Relaxed structures: P4/nmm LaOF(100) on P-4m2 AlGaAs2(100) [zincblende (110)]

1 cell of LaOF(100) on 1 of AlGaAs2(100), with [010] along [010]; the film is strained by −1.6% and −2.2% in the plane and +1.9% along its normal. The learned potential PET-MAD placed the film on the substrate, for up to three pairs of terminations. DFT then relaxed up to 6 Å on each side of the interface, with the rest of the substrate held and the rest of the film rigid, and the same atoms of each slab alone.

The interface (6 Al, 12 As, 9 F, 6 Ga, 9 La and 9 O atoms), relaxed in r2SCAN+rVV10:
51
Lattice="3.9959 0 0 0 5.6719 0 0 0 53.76" pbc="T T F"
As 1.995 4.082 6.546
Ga 3.993 5.254 7.237
Al 1.998 2.846 8.677
As 3.994 1.431 8.795
As 2.001 4.216 10.749
Ga 0.004 5.653 10.793
As 0 1.421 12.771
Al 1.998 2.836 12.771
Ga 0 0 14.769
As 1.998 4.251 14.769
As 0 1.421 16.767
Al 1.998 2.836 16.767
Ga 0 0 18.765
As 1.998 4.251 18.765
As 0 1.421 20.763
Al 1.998 2.836 20.763
Ga 0 0 22.761
As 1.998 4.251 22.761
As 0 1.432 24.733
Al 1.998 2.85 24.786
Ga 0.001 0.001 26.698
As 1.999 4.247 26.822
As 0.001 1.368 28.704
Al 1.999 2.668 28.751
O 1.999 3.435 30.372
La 0.001 4.753 30.7
F 1.999 0.293 31.315
La 1.999 2.247 32.729
O 0.001 3.544 32.679
F 0.001 0.724 32.907
F 1.999 0.668 34.833
O 1.999 3.465 34.783
La 0.001 4.738 34.807
F 0.001 0.64 36.871
La 1.999 2.261 36.869
O 0.002 3.505 36.869
F 2 0.661 38.938
O 1.998 3.467 38.938
La 0.001 4.712 38.939
F 0.001 0.64 41.007
La 1.999 2.261 41.006
O 0.002 3.505 41.006
La 0 4.721 43.05
F 2 0.664 43.078
O 1.998 3.464 43.081
F 0.002 0.659 45.136
La 1.998 2.279 45.211
O 0.001 3.559 45.161
F 2.002 0.657 47.107
La 0.002 4.753 47.115
O 1.999 3.579 47.2

The strained slab of P4/nmm LaOF(100) alone (9 F, 9 La and 9 O atoms), relaxed in r2SCAN+rVV10:
27
Lattice="3.9959 0 0 0 5.6719 0 0 0 30.24" pbc="T T F"
F 2 0.652 6.935
O 2 3.595 6.883
La 0.002 4.75 6.991
La 2 2.268 8.844
F 0.002 0.655 8.935
O 0.002 3.542 8.911
F 2 0.657 10.981
O 2 3.463 10.98
La 0.002 4.724 11.009
La 1.999 2.251 13.049
O 0.003 3.495 13.049
F 0.002 0.629 13.051
F 2 0.65 15.117
O 1.999 3.457 15.118
La 0.002 4.701 15.118
F 0.002 0.629 17.187
La 1.999 2.251 17.185
O 0.003 3.495 17.185
La 0.001 4.71 19.229
F 2.001 0.653 19.258
O 1.998 3.453 19.261
F 0.003 0.649 21.315
O 0.001 3.548 21.34
La 1.999 2.268 21.391
F 2.003 0.646 23.286
La 0.003 4.742 23.294
O 1.999 3.568 23.38

The interface (6 Al, 12 As, 9 F, 6 Ga, 9 La and 9 O atoms), relaxed in r2SCAN+rVV10:
51
Lattice="3.9959 0 0 0 5.6719 0 0 0 53.76" pbc="T T F"
As 3.987 1.241 6.521
Al 1.989 2.427 7.179
Ga 0 0.022 8.669
As 1.997 4.26 8.761
As 3.993 1.405 10.735
Al 1.996 2.828 10.761
Ga 0 0 12.746
As 1.998 4.251 12.746
As 0 1.421 14.744
Al 1.998 2.836 14.744
Ga 0 0 16.742
As 1.998 4.251 16.742
As 0 1.421 18.74
Al 1.998 2.836 18.74
Ga 0 0 20.738
As 1.998 4.251 20.738
As 0 1.421 22.736
Al 1.998 2.836 22.736
As 1.997 4.266 24.711
Ga 3.995 0.013 24.757
Al 1.997 2.85 26.697
As 3.995 1.421 26.789
As 1.997 4.157 28.726
Ga 3.994 5.465 28.671
O 3.994 0.551 30.45
La 1.994 1.832 30.744
F 3.993 3.123 31.246
O 1.995 0.617 32.717
La 3.994 4.999 32.747
F 1.995 3.45 32.904
O 3.993 0.545 34.815
La 1.995 1.814 34.838
F 3.993 3.42 34.852
O 1.996 0.583 36.897
F 1.995 3.389 36.899
La 3.993 5.011 36.897
O 3.992 0.545 38.967
La 1.995 1.789 38.967
F 3.993 3.41 38.965
O 1.996 0.583 41.034
F 1.995 3.389 41.035
La 3.993 5.011 41.034
O 3.992 0.541 43.109
La 1.994 1.798 43.078
F 3.994 3.413 43.106
O 1.994 0.636 45.189
F 1.996 3.408 45.164
La 3.992 5.028 45.239
La 1.996 1.83 47.143
F 0 3.406 47.135
O 3.993 0.656 47.228
